Relaxed point defects in Pb5Zr3Ti2O15 (Cm)

Each is one defect in a periodic cell, named by the atoms that it adds and removes. Nearby atoms may have rearranged, and its site needn't be the most stable one. Unless it was free, the lattice is the bulk crystal's, which may come from another functional.

Cu in place of one Pb atom (CuO60Pb19Ti8Zr12, charge -2, atomic moments summing to 0.9 μB), loosely relaxed in r2SCAN:
100
Lattice="6.7094 2.8896 6.9401 8.6431 -8.6689 0.0107 10.5767 2.8896 -6.9188" pbc="T T T"
O 15.234 -2.951 -6.096
O 17.819 -4.432 -5.393
O 9.263 1.451 -5.358
Ti 13.484 -2.87 -5.097
O 11.564 2.861 -4.735
Pb 11.445 -0.051 -4.177
O 13.937 -1.412 -4.062
O 13.899 1.434 -4.051
O 13.939 -4.308 -4.013
Zr 18.272 -5.788 -3.769
O 16.249 -5.812 -3.412
O 16.246 0.054 -3.37
Pb 16.429 -2.911 -2.744
Pb 7.74 -0.003 -2.73
Pb 16.355 2.84 -2.727
O 10.168 -1.386 -2.58
O 10.267 -4.365 -2.505
O 18.736 -4.26 -2.534
O 18.751 -1.535 -2.486
O 10.097 1.356 -2.494
Zr 14.366 -5.763 -2.39
Zr 14.362 -0.01 -2.378
O 21.014 -2.94 -1.865
O 12.409 -0.074 -1.917
O 12.421 -5.826 -1.817
Pb 12.173 -2.942 -1.474
Pb 3.596 -0.014 -1.417
O 6.325 1.346 -1.266
Pb 12.311 2.903 -1.334
O 15.029 -4.298 -1.202
O 15.014 -1.516 -1.213
O 14.929 1.539 -1.23
O 14.964 4.275 -1.211
O 6.241 -1.432 -1.149
Ti 10.511 -5.812 -0.991
Ti 19.213 -2.865 -0.953
Ti 10.586 -0.018 -1.027
O 8.631 -5.752 -0.632
O 17.342 -2.933 -0.559
O 8.63 -0.163 -0.561
O 17.316 2.886 -0.552
Pb 8.683 -2.693 -0.08
Pb 17.414 -5.616 -0.015
Pb 17.428 -0.024 0.015
Pb 17.325 5.677 -0.014
O 10.979 -7.305 0.139
O 19.626 -4.415 0.136
O 10.934 -1.716 0.087
O 2.37 -1.451 0.149
O 11.068 -4.458 0.188
O 19.662 -1.466 0.195
O 11.141 1.362 0.208
O 19.679 1.406 0.155
Zr 6.699 -5.765 0.367
Zr 15.275 -2.851 0.374
Zr 6.653 0.04 0.361
Zr 15.283 2.84 0.407
O 13.338 -3.064 0.894
O 4.647 -0.046 0.852
O 13.301 3.016 0.862
Pb 13.093 -5.579 1.215
Pb 4.65 -2.77 1.323
Pb 21.97 -2.824 1.327
O 16.026 -4.386 1.534
Cu 11.855 0.12 1.512
O 7.208 -4.309 1.627
O 7.277 -1.473 1.603
O 16.069 -1.475 1.629
O 7.358 1.439 1.637
O 15.989 1.374 1.589
Ti 11.483 -2.8 1.734
Ti 2.859 0.027 1.793
Ti 11.552 2.95 1.868
O 9.605 -2.925 2.237
O 18.34 0.022 2.208
O 9.686 2.883 2.209
Pb 9.553 -5.701 2.781
Pb 18.123 -2.847 2.761
O 11.988 -1.359 2.799
Pb 9.26 0.058 2.772
O 11.913 -7.202 2.876
O 11.893 -4.369 2.876
O 20.586 -4.22 2.865
O 12.056 1.618 3.042
Zr 16.266 -5.734 3.132
Zr 7.676 -2.906 3.143
Zr 16.226 -0.019 3.133
O 14.303 -5.704 3.547
O 14.389 -0.095 3.839
Pb 14.286 -2.84 4.151
O 16.859 -4.218 4.379
O 8.122 -1.325 4.397
O 8.188 1.422 4.416
Zr 12.436 -5.79 4.513
Zr 12.41 0.048 4.484
O 10.411 -0.019 5.046
Pb 10.468 -2.814 5.55
O 12.961 -4.263 5.687
O 12.827 -1.585 5.663
Ti 8.622 -0.017 5.98

Cu in place of one Pb atom (CuO60Pb19Ti8Zr12, atomic moments summing to 1 μB), loosely relaxed in r2SCAN:
100
Lattice="6.7094 2.8896 6.9401 8.6431 -8.6689 0.0107 10.5767 2.8896 -6.9188" pbc="T T T"
O 15.251 -2.817 -6.041
Pb 15.32 -0.165 -5.612
O 9.1 1.586 -5.426
O 17.874 -4.306 -5.249
Ti 13.501 -2.966 -5.08
O 11.566 2.811 -4.723
Pb 11.563 -0.203 -4.249
Pb 20.1 -2.914 -4.101
O 13.877 -1.409 -4.051
O 13.917 -4.325 -3.956
O 13.96 1.446 -4.045
Zr 9.653 2.867 -3.771
O 16.268 -5.892 -3.392
O 16.257 -0.06 -3.36
Pb 7.636 0.128 -2.817
Pb 16.519 -2.871 -2.72
O 10.319 -4.355 -2.552
O 18.739 -4.282 -2.458
O 10.312 -1.466 -2.486
O 18.749 -1.54 -2.548
O 10.032 1.285 -2.522
Zr 14.363 -5.725 -2.375
Zr 14.384 -0.043 -2.367
O 12.401 0.107 -1.963
O 21.007 -2.909 -1.831
O 12.447 -5.761 -1.72
Pb 12.183 -2.959 -1.473
Pb 3.634 -0.023 -1.407
Pb 21.057 -0.005 -1.353
Pb 12.414 2.687 -1.363
O 14.97 -1.523 -1.176
O 6.115 -1.311 -1.249
O 6.416 1.419 -1.238
O 14.882 1.554 -1.221
O 14.987 4.286 -1.216
O 15.122 -4.325 -1.146
Ti 10.48 -0.041 -1.118
Ti 10.507 -5.789 -1.01
Ti 19.262 -2.956 -0.886
O 8.6 -5.589 -0.648
O 8.675 -0.112 -0.6
O 17.383 -2.785 -0.531
O 17.316 2.985 -0.503
Pb 8.723 -2.949 -0.059
Pb 17.264 -5.715 -0.026
Pb 17.503 -0.215 -0.04
O 10.955 -4.233 0.144
O 2.358 -1.345 0.13
O 19.709 1.489 0.147
O 10.951 -7.14 0.17
O 11.123 -1.405 0.175
O 19.677 -1.393 0.197
O 11.113 1.353 0.162
O 19.63 -4.379 0.255
Zr 6.637 0.002 0.35
Zr 6.709 -5.813 0.373
Zr 15.222 -2.86 0.395
Zr 15.337 2.799 0.409
O 4.627 0.141 0.824
O 13.327 3.059 0.838
O 13.305 -3.071 0.925
Pb 13.078 -5.856 1.208
Pb 22.126 -3.105 1.3
Cu 11.76 -0.029 1.403
O 7.176 -4.181 1.501
O 7.31 1.531 1.549
O 16.115 -4.312 1.56
O 16.068 -1.462 1.646
O 7.243 -1.403 1.645
O 15.98 1.485 1.742
Ti 11.5 -2.944 1.781
Ti 2.874 -0.07 1.821
Ti 11.488 2.946 1.817
O 9.609 -2.875 2.17
O 18.344 0.035 2.189
O 9.679 2.826 2.264
Pb 18.056 -2.84 2.717
O 12.038 1.364 2.748
O 11.969 -1.41 2.801
Pb 9.212 0.116 2.784
O 11.886 -7.209 2.886
O 11.847 -4.345 2.912
O 12.007 4.274 2.962
Zr 16.226 -5.686 3.141
Zr 7.698 -2.875 3.149
Zr 16.215 -0.011 3.136
O 14.253 -5.717 3.501
O 14.402 -0.15 3.912
Pb 14.251 -2.757 4.138
Pb 5.807 0.007 4.177
O 16.826 -4.181 4.415
O 8.104 -1.317 4.434
O 8.062 1.429 4.383
Zr 12.425 -5.808 4.535
Zr 12.39 0.052 4.462
O 10.369 0.115 4.995
O 12.925 -4.254 5.726
O 12.752 -1.552 5.663
Ti 8.644 -0.02 5.975
Pb 6.821 2.694 6.871

Al in place of one Ti atom (AlO60Pb20Ti7Zr12, charge -1), loosely relaxed in r2SCAN:
100
Lattice="6.7094 2.8896 6.9401 8.6431 -8.6689 0.0107 10.5767 2.8896 -6.9188" pbc="T T T"
O 15.241 -2.942 -6.069
Pb 15.192 0.041 -5.567
O 17.97 -4.369 -5.338
O 9.317 1.45 -5.323
Ti 13.409 -2.863 -5.114
O 11.662 2.832 -4.716
Pb 20.182 -3.075 -4.176
Pb 11.435 0.206 -4.204
O 13.864 -4.377 -4.082
O 13.931 1.38 -4.054
O 13.942 -1.494 -4.01
Zr 18.167 -5.762 -3.793
O 16.26 -0.121 -3.352
O 16.241 -5.843 -3.285
Pb 16.184 -2.783 -2.79
Pb 7.64 0.056 -2.748
O 10.105 -4.371 -2.555
O 18.877 -4.31 -2.498
O 18.796 -1.558 -2.508
O 10.068 -1.321 -2.486
O 10.174 1.407 -2.537
Zr 14.318 -5.764 -2.416
Zr 14.325 0.084 -2.4
O 12.332 -5.754 -1.882
O 21.066 -2.881 -1.832
O 12.377 0.029 -1.84
Pb 12.269 -2.844 -1.375
Pb 20.915 -0.084 -1.368
Pb 12.143 2.906 -1.441
Pb 3.649 0.008 -1.346
O 14.846 -4.228 -1.239
O 14.926 -1.496 -1.235
O 6.239 -1.355 -1.228
O 6.178 1.373 -1.217
O 15.046 1.485 -1.181
O 15.014 4.266 -1.198
Ti 10.557 -5.774 -0.964
Ti 19.1 -2.885 -1.016
Ti 10.503 0 -0.98
O 8.68 -5.689 -0.577
O 17.282 -2.894 -0.603
O 8.618 0.111 -0.567
O 17.369 2.887 -0.526
Pb 8.714 -3.057 -0.036
Pb 0.169 -0.059 0.029
Pb 17.25 0.068 -0.005
Pb 8.675 2.806 -0.018
O 10.993 -4.253 0.146
O 10.978 1.521 0.139
O 11.016 -7.21 0.161
O 19.692 -4.314 0.178
O 19.7 -1.48 0.16
O 2.418 -1.429 0.177
O 11.03 -1.381 0.159
O 19.7 1.403 0.2
Zr 6.649 -5.821 0.369
Zr 15.287 -2.891 0.381
Zr 6.633 -0.031 0.398
Zr 15.253 2.91 0.394
O 13.278 -2.813 0.862
O 4.599 0.041 0.915
O 13.292 2.883 0.9
Pb 21.582 -2.913 1.156
Pb 13.238 -5.967 1.334
Pb 13.149 -0.061 1.279
O 7.3 -4.284 1.536
O 7.216 1.534 1.548
O 15.964 -4.341 1.597
O 7.203 -1.485 1.637
O 15.935 -1.38 1.571
O 15.979 1.408 1.556
Ti 11.505 -2.933 1.833
Al 2.91 -0.039 1.836
Ti 11.475 2.858 1.814
O 9.634 -2.864 2.184
O 18.284 -0.024 2.217
O 9.61 2.842 2.188
Pb 18.042 -2.795 2.765
Pb 9.484 -0.032 2.806
O 11.931 -7.195 2.872
O 11.952 -4.34 2.892
O 20.561 -4.345 2.889
O 11.939 -1.433 2.885
O 11.908 1.402 2.869
Zr 7.684 -2.939 3.145
Zr 16.312 -5.76 3.164
Zr 16.273 0.075 3.163
O 14.312 -5.783 3.524
O 14.279 0.036 3.534
Pb 14.431 -2.919 4.185
Pb 5.89 0.011 4.195
O 16.781 -4.222 4.423
O 8.179 -1.393 4.422
O 8.161 1.352 4.398
Zr 12.44 -5.832 4.525
Zr 12.419 -0.019 4.544
O 10.429 -0.004 5.045
O 13.035 -4.262 5.68
O 13.02 -1.505 5.722
Ti 8.649 -0.022 6.016

Al in place of one Ti atom (AlO60Pb20Ti7Zr12, charge +1), loosely relaxed in r2SCAN:
100
Lattice="6.7094 2.8896 6.9401 8.6431 -8.6689 0.0107 10.5767 2.8896 -6.9188" pbc="T T T"
O 12.924 0.026 -6.531
O 15.117 -2.705 -6.102
Pb 15.218 -0.051 -5.633
O 9.101 1.514 -5.375
O 17.778 -4.373 -5.313
Ti 13.489 -3.064 -5.04
O 11.509 2.88 -4.736
Pb 20.003 -2.774 -4.171
Pb 11.587 -0.155 -4.236
O 13.856 -1.402 -4.088
O 13.812 1.425 -4.077
O 13.898 -4.352 -3.91
Zr 9.657 2.839 -3.727
O 16.268 -5.85 -3.375
O 16.235 0.129 -3.309
Pb 16.214 2.809 -2.818
Pb 16.527 -2.972 -2.746
Pb 7.806 0 -2.738
O 10.204 -4.478 -2.531
O 18.69 -4.245 -2.461
O 10.153 -1.497 -2.467
O 18.709 -1.518 -2.534
O 10.049 1.307 -2.456
Zr 14.38 -5.81 -2.369
Zr 14.355 -0.099 -2.405
O 20.955 -2.774 -1.862
O 12.368 -0.056 -1.885
O 12.448 -5.918 -1.747
Pb 21.059 -0.231 -1.472
Pb 3.609 0.139 -1.494
Pb 12.135 -2.939 -1.408
Pb 12.465 2.764 -1.359
O 14.756 1.547 -1.259
O 15.084 -4.349 -1.16
O 6.347 -1.442 -1.157
O 6.379 1.316 -1.248
O 14.788 4.268 -1.201
O 14.979 -1.505 -1.149
Ti 10.438 -5.822 -1.022
Ti 10.568 -0.015 -0.963
Ti 19.233 -2.959 -0.907
O 17.252 2.928 -0.7
O 8.596 -5.853 -0.604
O 17.365 -2.795 -0.532
O 8.719 -0.093 -0.511
Pb 17.373 -0.304 -0.087
Pb 8.659 -8.627 -0.019
Pb 8.606 -2.72 -0.033
Pb 8.709 2.852 -0.026
O 10.93 -7.356 0.134
O 2.242 -1.377 0.134
O 11.029 -4.458 0.151
O 19.664 -4.345 0.219
O 11.038 -1.572 0.187
O 19.649 -1.317 0.203
O 11.101 1.376 0.179
Zr 15.463 2.829 0.319
Zr 6.627 -5.752 0.402
Zr 15.263 -2.938 0.382
Zr 6.582 0.016 0.385
O 13.325 2.916 0.847
O 13.31 -3.018 0.924
O 4.608 0.006 0.864
Pb 12.954 -5.658 1.15
Pb 22.197 -3.172 1.308
Pb 13.336 0.115 1.341
O 7.337 1.514 1.531
O 7.214 -4.269 1.613
O 16.12 -4.345 1.593
O 16.071 -1.481 1.592
O 7.339 -1.429 1.616
O 15.784 1.331 1.613
Ti 11.451 -2.809 1.819
Ti 2.825 0.015 1.819
Ti 11.546 2.899 1.829
O 18.33 0.142 2.136
O 9.609 -2.915 2.215
O 9.704 2.78 2.226
Pb 9.508 0.175 2.614
Pb 18.054 -3.006 2.722
O 11.874 -7.201 2.899
O 11.858 -4.355 2.868
O 20.635 -4.366 2.928
O 11.95 -1.462 2.928
O 12.049 1.404 2.868
Zr 16.188 -5.78 3.125
Zr 16.292 -0.036 3.145
Zr 7.667 -2.815 3.197
O 14.263 -5.707 3.608
O 14.317 -0.148 3.588
Pb 14.216 -2.781 4.133
O 8.121 1.336 4.302
O 16.92 -4.321 4.395
Zr 12.397 -5.8 4.5
O 8.205 -1.407 4.552
Zr 12.319 0.042 4.567
O 10.356 0.111 5.005
Al 8.486 0.081 5.556
O 12.775 -4.216 5.723
O 12.943 -1.518 5.7

Al in place of one Ti atom (AlO60Pb20Ti7Zr12, charge +3), loosely relaxed in r2SCAN:
100
Lattice="6.7094 2.8896 6.9401 8.6431 -8.6689 0.0107 10.5767 2.8896 -6.9188" pbc="T T T"
Pb 10.965 2.498 -6.611
O 15.276 -3.014 -5.96
O 18.194 -4.582 -5.605
O 9.376 1.424 -5.339
Ti 13.413 -2.889 -5.03
O 11.786 2.685 -4.622
Pb 11.486 -0.063 -4.087
O 13.794 -4.429 -3.985
O 13.844 -1.474 -3.941
O 14.213 1.499 -3.905
Zr 18.212 -5.784 -3.746
O 16.245 -5.774 -3.375
O 16.275 -0.255 -3.385
Pb 16.383 -2.708 -2.801
Pb 7.691 0.138 -2.795
O 18.83 -4.265 -2.576
O 10.437 -4.313 -2.526
O 10.268 -1.4 -2.49
O 9.994 1.314 -2.498
Zr 14.33 -5.823 -2.372
O 18.701 -1.468 -2.431
Zr 14.405 0.055 -2.372
O 20.989 -2.759 -1.858
O 12.456 0.096 -1.789
O 12.442 -6.533 -1.658
Pb 12.173 -2.877 -1.442
Pb 21.084 -0.172 -1.351
Pb 12.227 2.867 -1.424
O 5.54 -1.071 -1.28
Ti 10.345 -5.784 -1.176
O 14.681 -4.274 -1.187
O 15.063 -1.464 -1.156
Pb 3.538 -0.025 -1.177
O 15.292 1.476 -1.172
O 14.722 4.231 -1.154
O 6.561 1.486 -1.141
Ti 19.193 -2.856 -0.978
Ti 10.426 -0.062 -0.955
O 6.212 -4.159 -0.942
O 8.577 -5.596 -0.737
O 17.373 3.467 -0.636
O 17.322 -3.026 -0.539
O 8.565 -0.252 -0.539
O 10.47 -7.541 -0.168
Pb 17.361 -5.539 -0.161
Pb 8.597 -2.956 -0.016
Pb 17.283 -0.058 -0.013
O 11.102 -4.571 0.09
O 19.74 -4.395 0.132
O 2.509 -1.508 0.172
O 11.052 -1.458 0.222
O 19.691 -1.529 0.24
O 10.988 1.357 0.15
O 19.563 1.375 0.211
Zr 6.714 -5.819 0.36
Zr 15.187 -2.887 0.358
Zr 6.604 0.08 0.416
Zr 15.26 2.882 0.382
O 4.461 0.253 0.867
O 13.304 2.707 0.859
O 13.262 -2.881 0.962
Pb 12.963 0.127 1.109
Pb 13.014 -5.649 1.161
Pb 4.731 -2.885 1.314
Pb 21.74 -2.793 1.264
O 15.883 -4.488 1.436
O 6.987 -1.655 1.456
O 16.015 1.391 1.599
O 7.4 -4.452 1.691
O 15.975 -1.517 1.722
Ti 11.465 2.945 1.794
Ti 11.486 -2.77 1.896
O 7.236 1.275 1.876
Al 3.033 -0.015 2.076
O 9.614 2.94 2.054
O 9.602 -2.815 2.233
O 18.291 -0.047 2.23
Pb 18.032 -2.724 2.531
Pb 9.531 -5.769 2.717
Pb 9.571 0.279 2.698
O 11.804 1.371 2.825
O 11.886 -7.089 2.89
O 11.92 -4.272 2.899
O 12.035 4.274 2.89
O 11.982 -1.406 3.006
Zr 16.281 -5.664 3.091
Zr 7.681 -2.851 3.172
Zr 16.221 0.03 3.171
O 14.365 -5.656 3.776
O 14.345 0.195 3.886
Pb 14.246 -3.068 3.998
O 16.639 -3.952 4.129
Pb 5.749 0.049 4.108
O 7.883 -1.18 4.445
O 8.795 1.873 4.449
Zr 12.397 -5.836 4.523
Zr 12.389 0.028 4.581
O 10.356 -0.236 5.035
O 12.825 -4.115 5.633
Ti 8.736 -0.167 5.945

Al in place of one Ti atom (AlO60Pb20Ti7Zr12, charge +2, atomic moments summing to 0.9 μB), loosely relaxed in r2SCAN:
100
Lattice="6.7094 2.8896 6.9401 8.6431 -8.6689 0.0107 10.5767 2.8896 -6.9188" pbc="T T T"
O 12.92 0.192 -6.586
O 15.11 -2.705 -6.112
Pb 15.366 -0.132 -5.556
O 9.103 1.52 -5.38
O 17.803 -4.365 -5.318
Ti 13.485 -3.058 -5.03
O 11.521 2.87 -4.758
Pb 20.063 -2.815 -4.151
O 13.87 -1.404 -4.085
Pb 11.515 -0.177 -4.115
O 13.829 1.475 -4.003
O 13.9 -4.356 -3.907
Zr 9.668 2.824 -3.73
O 16.28 -5.869 -3.364
O 16.235 0.106 -3.341
Pb 16.201 2.805 -2.828
Pb 16.568 -2.955 -2.745
Pb 7.751 -0.001 -2.748
O 18.686 -1.563 -2.558
O 10.201 -4.482 -2.528
O 18.714 -4.282 -2.45
O 10.194 -1.503 -2.491
O 10.079 1.273 -2.485
Zr 14.397 -5.784 -2.377
Zr 14.363 -0.097 -2.397
O 20.961 -2.791 -1.863
O 12.376 -0.07 -1.874
O 12.456 -5.936 -1.745
Pb 3.618 0.295 -1.552
Pb 21.047 -0.225 -1.48
Pb 12.134 -2.916 -1.42
Pb 12.482 2.762 -1.351
O 6.335 1.29 -1.269
O 14.997 -1.518 -1.157
O 14.792 1.523 -1.233
O 14.816 4.252 -1.202
O 15.09 -4.377 -1.12
O 6.327 -1.464 -1.14
Ti 10.432 -5.786 -1.01
Ti 19.243 -2.97 -0.897
Ti 10.552 -0.016 -0.947
O 17.31 2.893 -0.689
O 8.591 -5.846 -0.589
O 17.375 -2.824 -0.524
O 8.704 -0.111 -0.524
Pb 8.583 -2.695 -0.065
Pb 17.389 -0.301 -0.098
Pb 8.64 -8.501 -0.019
Pb 17.319 -5.761 -0.028
O 10.923 -7.319 0.136
O 11.035 -4.437 0.149
O 19.678 -4.352 0.241
O 11.023 -1.57 0.181
O 2.281 -1.324 0.179
O 19.651 -1.328 0.192
O 11.092 1.359 0.186
Zr 15.506 2.832 0.321
Zr 6.615 -5.759 0.383
Zr 15.25 -2.927 0.381
Zr 6.556 0.016 0.386
O 13.306 -3.005 0.933
O 4.587 0.03 0.889
O 13.334 2.901 0.856
Pb 12.961 -5.65 1.154
Pb 22.207 -3.184 1.307
Pb 13.315 0.137 1.338
O 7.331 1.528 1.499
O 16.122 -4.341 1.595
O 7.09 -4.225 1.586
O 16.073 -1.488 1.603
O 7.318 -1.42 1.628
O 15.806 1.347 1.635
Ti 11.444 -2.816 1.816
Ti 11.549 2.921 1.822
Ti 2.853 0.03 1.88
O 18.337 0.123 2.138
O 9.59 -2.947 2.194
O 9.702 2.764 2.227
Pb 9.535 0.253 2.501
Pb 18.032 -2.984 2.7
O 11.856 -7.167 2.928
O 20.634 -4.375 2.94
O 11.856 -4.347 2.881
O 11.935 -1.465 2.924
O 12.023 1.398 2.874
Zr 16.187 -5.781 3.122
Zr 16.267 -0.046 3.135
Zr 7.7 -2.839 3.179
O 14.263 -5.714 3.598
O 14.303 -0.142 3.599
Pb 14.188 -2.76 4.105
O 8.092 1.274 4.242
O 16.923 -4.337 4.398
Zr 12.414 -5.8 4.517
O 8.199 -1.531 4.615
Zr 12.275 0.04 4.572
O 10.311 0.048 5.017
Al 8.469 0.012 5.447
O 12.796 -4.236 5.747
O 12.926 -1.532 5.68

Al in place of one Ti atom (AlO60Pb20Ti7Zr12, atomic moments summing to 0.9 μB), loosely relaxed in r2SCAN:
100
Lattice="6.7094 2.8896 6.9401 8.6431 -8.6689 0.0107 10.5767 2.8896 -6.9188" pbc="T T T"
O 15.184 -2.72 -6.139
Pb 15.369 -0.208 -5.677
O 9.15 1.537 -5.402
O 17.674 -4.33 -5.202
Ti 13.527 -3.018 -5.096
O 11.509 3.005 -4.781
Pb 11.676 -0.327 -4.716
Pb 20.149 -3.039 -4.174
O 13.902 -1.403 -4.088
O 14.046 -4.346 -4.012
O 13.751 1.464 -3.965
Zr 9.651 2.828 -3.777
O 16.215 0.181 -3.436
O 16.291 -5.945 -3.318
Pb 7.576 0.058 -2.771
Pb 16.366 2.782 -2.785
Pb 16.544 -2.922 -2.737
O 10.128 -4.423 -2.555
O 18.775 -4.263 -2.5
O 10.174 1.352 -2.457
Zr 14.357 -5.748 -2.368
O 10.204 -1.463 -2.44
O 18.588 -1.457 -2.41
Zr 14.351 -0.051 -2.411
O 12.409 -5.72 -1.867
O 20.951 -2.786 -1.921
O 12.473 -0.093 -1.652
Pb 12.142 -2.825 -1.419
Pb 3.498 -0.025 -1.431
Pb 21.038 0.031 -1.393
Pb 12.34 2.798 -1.343
O 15.045 -4.309 -1.155
O 15.118 -1.489 -1.228
O 6.246 -1.384 -1.175
O 6.312 1.372 -1.208
O 14.96 1.512 -1.245
O 14.764 4.278 -1.157
Ti 10.489 0.035 -1.118
Ti 10.487 -5.744 -1.003
Ti 19.261 -2.929 -0.908
O 8.624 -5.749 -0.563
O 8.664 -0.064 -0.598
O 17.301 3.1 -0.599
O 17.399 -2.954 -0.485
Pb 8.701 -2.663 -0.06
Pb 17.309 -5.679 0.009
Pb 17.53 -0.179 0.001
O 11.076 -7.129 0.132
O 19.761 -4.361 0.176
O 11.047 -4.319 0.155
O 10.988 -1.507 0.235
O 19.676 -1.38 0.222
O 2.279 -1.321 0.171
O 11.08 1.401 0.194
O 19.401 1.562 0.173
Zr 15.351 2.83 0.344
Zr 6.732 -5.807 0.379
Zr 15.264 -2.869 0.381
Zr 6.593 0.038 0.392
O 13.313 -2.806 0.883
O 13.349 2.845 0.902
O 4.641 0.04 0.97
Pb 12.913 -0.044 1.094
Pb 12.955 -5.83 1.17
Pb 22.151 -3.08 1.35
O 15.984 -4.335 1.62
O 7.046 -4.198 1.588
O 7.393 -1.419 1.567
O 16.074 -1.405 1.579
O 16.133 1.43 1.581
O 7.372 1.483 1.607
Ti 11.443 -2.881 1.818
Ti 2.826 -0.105 1.792
Ti 11.497 2.899 1.847
O 9.597 -2.952 2.241
O 9.662 2.946 2.202
O 18.383 0.016 2.27
Pb 9.371 0.086 2.711
Pb 18.063 -2.902 2.782
O 11.812 -7.143 2.854
O 20.67 -4.366 2.934
O 11.954 -4.343 2.854
O 11.905 -1.461 2.926
O 11.905 1.428 2.923
Zr 16.222 -5.746 3.165
Zr 7.672 -2.873 3.168
Zr 16.226 0.017 3.157
O 14.3 -5.799 3.668
O 14.303 -0.041 3.651
Pb 14.252 -2.771 4.15
O 16.887 -4.26 4.431
O 8.072 -1.25 4.407
O 8.272 1.437 4.432
Zr 12.413 -5.8 4.528
Zr 12.32 0.038 4.537
O 10.369 -0.021 5.174
O 12.84 -4.216 5.721
O 12.907 -1.525 5.683
Al 8.569 0.043 5.803
Pb 6.823 2.658 6.796

C in place of one O atom (CO59Pb20Ti8Zr12, charge -2), loosely relaxed in r2SCAN:
100
Lattice="6.7094 2.8896 6.9401 8.6431 -8.6689 0.0107 10.5767 2.8896 -6.9188" pbc="T T T"
O 15.229 -2.954 -6.056
O 17.997 -4.353 -5.368
O 9.18 1.402 -5.214
Ti 13.413 -2.859 -5.117
O 11.569 2.729 -4.614
Pb 19.997 -2.823 -4.176
Pb 11.465 0.224 -4.206
O 13.841 -4.387 -4.097
O 13.801 1.264 -4.072
O 13.904 -1.523 -3.993
Zr 18.189 -5.756 -3.777
O 16.222 0.039 -3.385
O 16.218 -5.701 -3.346
Pb 16.272 -2.891 -2.753
Pb 7.785 0.024 -2.742
O 10.062 -4.388 -2.6
O 18.762 -4.225 -2.529
O 18.767 -1.487 -2.507
O 9.99 -1.328 -2.494
O 10.119 1.411 -2.494
Zr 14.325 -5.794 -2.418
Zr 14.334 0.011 -2.404
O 12.362 -5.68 -1.902
O 21.017 -2.883 -1.852
O 12.345 -0.027 -1.864
Pb 12.262 -2.899 -1.386
Pb 3.524 0.023 -1.351
Pb 20.86 -0.038 -1.39
Pb 12.282 2.911 -1.382
O 14.858 -4.213 -1.273
O 14.873 1.56 -1.264
O 15.003 -1.472 -1.197
O 6.414 -1.397 -1.225
O 6.223 1.408 -1.162
O 14.889 4.288 -1.18
Ti 10.542 -5.811 -0.975
Ti 19.148 -2.917 -0.985
Ti 10.552 0.006 -0.949
O 8.645 -5.798 -0.619
O 17.294 -2.921 -0.588
O 8.673 0.109 -0.557
O 17.292 2.843 -0.566
Pb 8.869 -8.437 -0.032
Pb 8.68 -2.885 -0.024
Pb 17.263 -0.019 -0.019
Pb 8.747 2.815 0.007
O 11.063 -4.267 0.134
O 19.685 -4.347 0.165
O 2.425 -1.59 0.176
O 10.984 -1.452 0.174
O 19.674 -1.486 0.156
O 19.647 1.346 0.171
O 11.034 1.469 0.165
C 11.06 -7.285 0.263
Zr 6.627 -5.767 0.361
Zr 15.292 -2.93 0.382
Zr 6.659 0.001 0.384
Zr 15.297 2.938 0.393
O 13.294 -2.818 0.837
O 13.288 2.875 0.86
O 4.731 -0.215 0.997
Pb 12.912 -5.842 1.094
Pb 21.688 -2.854 1.235
Pb 4.466 -2.743 1.229
Pb 13.263 -0.034 1.311
O 7.394 -1.511 1.533
O 15.846 1.309 1.483
O 15.985 -4.4 1.578
O 7.363 -4.323 1.589
O 15.958 -1.446 1.577
O 7.361 1.433 1.628
Ti 11.485 -2.887 1.82
Ti 2.834 0.078 1.823
Ti 11.518 2.86 1.833
O 9.661 -2.923 2.223
O 18.256 -0.023 2.198
O 9.671 2.841 2.193
Pb 18.058 -2.81 2.748
O 11.939 -4.413 2.821
Pb 9.462 0.031 2.796
O 20.612 -4.336 2.891
O 11.974 -1.464 2.9
O 11.982 1.403 2.885
O 3.387 1.355 3.014
Zr 7.609 -2.87 3.137
Zr 16.303 0.072 3.137
Zr 16.258 -5.775 3.156
O 14.291 -0.058 3.5
O 14.351 -5.831 3.703
Pb 14.45 -2.788 4.161
Pb 5.68 0.086 4.17
O 16.856 -4.234 4.379
O 8.202 -1.361 4.382
O 8.26 1.391 4.439
Zr 12.422 -5.738 4.534
Zr 12.412 0.02 4.551
O 10.47 -0.082 5.089
O 12.946 -4.205 5.698
O 13.09 -1.462 5.733
Ti 8.567 -0.052 5.963
